Relaxed structures: Fm-3m Ac(111) on Pna21 BeSiN2(010)

5 cells of Ac(111) on 3 of BeSiN2(010), with [1-21] along [101]; the film is strained by +4.0% and −3.3% in the plane and −0.2% along its normal. The learned potential PET-MAD placed the film on the substrate, for up to three pairs of terminations. DFT then relaxed up to 6 Å on each side of the interface, with the rest of the substrate held and the rest of the film rigid, and the same atoms of each slab alone.

The strained slab of Fm-3m Ac(111) alone (Ac20), relaxed in r2SCAN+rVV10:
20
Lattice="4.6722 4.9695 0 -9.3444 4.9695 0 0 0 22.4" pbc="T T F"
Ac -1.478 2.111 6.425
Ac 2.259 3.106 6.428
Ac -4.282 5.093 6.422
Ac -0.544 6.089 6.426
Ac -3.347 9.07 6.427
Ac 0.737 1.356 9.518
Ac -5.803 3.347 9.517
Ac -2.065 4.339 9.515
Ac 1.672 5.333 9.518
Ac -4.867 7.319 9.515
Ac -3.514 2.476 12.807
Ac 0.224 3.47 12.807
Ac 3.962 4.464 12.807
Ac -6.317 5.457 12.807
Ac -2.579 6.451 12.807
Ac -1.297 1.684 15.883
Ac 2.441 2.678 15.883
Ac -4.101 4.666 15.883
Ac -0.363 5.66 15.883
Ac -3.166 8.642 15.883

The interface (Ac20Be36N72Si36), relaxed in r2SCAN+rVV10:
164
Lattice="4.6722 4.9695 0 -9.3444 4.9695 0 0 0 40.96" pbc="T T F"
N -1.684 2.101 6.627
N -6.356 7.07 6.627
N -1.684 7.07 6.627
N -8.725 5.425 6.691
N -4.053 5.425 6.691
N 0.619 5.425 6.691
Be -0.122 1.942 6.835
Be -4.794 6.911 6.835
Be -0.122 6.911 6.835
Si -7.089 5.641 6.88
Si -2.417 5.641 6.88
Si 2.255 5.641 6.88
Be -2.321 2.931 7.981
Be 2.351 2.931 7.981
Si -4.662 4.538 8.034
Si 0.01 4.538 8.034
N -6.409 4.565 8.023
N -1.736 4.565 8.023
N 2.936 4.565 8.023
Be -2.321 7.9 7.981
Si -4.662 9.508 8.034
N -4.101 2.904 8.072
N 0.571 2.904 8.072
N -4.101 7.874 8.072
N -1.741 2.089 9.519
Si 0.004 2.058 9.506
N -8.784 5.381 9.482
Be -7.01 5.383 9.54
N -4.112 5.381 9.482
Be -2.338 5.383 9.54
N 0.56 5.381 9.482
Be 2.334 5.383 9.54
Si -4.669 7.027 9.506
Si 0.004 7.027 9.506
N -6.414 7.059 9.519
N -1.741 7.059 9.519
N -4.079 2.878 10.913
Si -2.333 2.907 10.928
N 0.593 2.878 10.913
Si 2.339 2.907 10.928
N -6.444 4.547 10.945
N -1.772 4.547 10.945
N 2.9 4.547 10.945
Be -4.671 4.559 10.929
Be 0.001 4.559 10.929
N -4.079 7.847 10.913
Si -2.333 7.876 10.928
Be -4.671 9.529 10.929
N -1.772 2.062 12.344
N -6.444 7.032 12.344
N -1.772 7.032 12.344
Be 0.002 2.075 12.36
N -8.754 5.363 12.379
Si -7.005 5.391 12.361
N -4.082 5.363 12.379
Si -2.333 5.391 12.361
N 0.59 5.363 12.379
Si 2.339 5.391 12.361
Be -4.671 7.044 12.36
Be 0.001 7.044 12.36
N -4.108 2.907 13.815
Be -2.335 2.895 13.798
N 0.564 2.907 13.815
Be 2.338 2.895 13.798
Si -4.669 4.548 13.797
Si 0.003 4.548 13.797
N -6.418 4.576 13.78
N -1.746 4.576 13.78
N 2.926 4.576 13.78
N -4.108 7.876 13.815
Be -2.335 7.864 13.798
Si -4.669 9.517 13.797
N -1.746 2.091 15.248
Si 0.003 2.063 15.231
N -8.78 5.392 15.213
Be -7.007 5.38 15.23
N -4.108 5.392 15.213
Be -2.335 5.38 15.23
N 0.564 5.392 15.213
Be 2.338 5.38 15.23
Si -4.669 7.032 15.231
Si 0.003 7.032 15.231
N -6.418 7.06 15.248
N -1.746 7.06 15.248
N -4.082 2.878 16.649
N 0.59 2.879 16.649
N -4.082 7.848 16.649
Si -2.333 2.907 16.666
Si 2.339 2.907 16.666
N -6.444 4.547 16.684
N -1.772 4.547 16.684
N 2.9 4.547 16.684
Be -4.671 4.559 16.667
Be 0.001 4.559 16.667
Si -2.333 7.876 16.666
Be -4.671 9.529 16.667
N -1.772 2.064 18.086
Be -0.002 2.074 18.104
N -8.749 5.37 18.108
Si -7 5.394 18.103
N -4.078 5.367 18.106
Si -2.327 5.392 18.106
N 0.591 5.358 18.109
Si 2.341 5.393 18.101
N -6.444 7.035 18.085
Be -4.673 7.046 18.09
N -1.77 7.033 18.084
Be 0 7.039 18.09
N -4.113 2.894 19.532
Si -4.664 4.536 19.502
Si -0.002 4.532 19.513
N -6.412 4.575 19.52
N -1.748 4.572 19.524
N 2.928 4.577 19.514
N -4.107 7.877 19.532
Be -2.337 7.863 19.548
Si -4.671 9.518 19.507
Be -2.334 2.892 19.56
N 0.555 2.892 19.57
Be 2.333 2.898 19.555
N -4.095 5.393 20.94
N 0.564 5.388 20.942
Si -4.671 7.029 20.945
Si -0.027 7.022 20.949
N -1.764 2.069 21.02
Si -0.015 2.06 21.016
N -8.772 5.389 20.955
Be -6.99 5.402 21.014
Be 2.344 5.385 21.016
N -1.762 7.048 21.002
N -6.412 7.052 20.989
Be -2.313 5.362 21.071
Be -4.839 4.448 22.081
Be -0.114 4.41 22.118
Be -4.817 9.372 22.091
N -4.135 2.958 22.304
N -4.066 7.9 22.321
N 0.618 2.908 22.403
N 2.952 4.565 22.395
Si -2.385 2.894 22.474
Si 2.388 2.924 22.463
N -1.707 4.505 22.471
N -6.404 4.611 22.455
Si -2.303 7.93 22.454
Ac -7.592 5.7 24.589
Ac -4.167 6.844 24.657
Ac -4.84 2.706 24.769
Ac 2.634 5.077 24.776
Ac -0.99 3.9 24.939
Ac 1.1 2.968 28.057
Ac -5.459 5.066 28.067
Ac -4.532 9.062 28.057
Ac -1.77 6.151 28.164
Ac -2.69 2.103 28.269
Ac -0.389 1.391 31.392
Ac -3.192 4.373 31.392
Ac 0.545 5.367 31.392
Ac -5.996 7.355 31.392
Ac -2.258 8.349 31.392
Ac -4.713 2.588 34.468
Ac -0.976 3.582 34.468
Ac 2.762 4.576 34.468
Ac -7.517 5.57 34.468
Ac -3.779 6.564 34.468
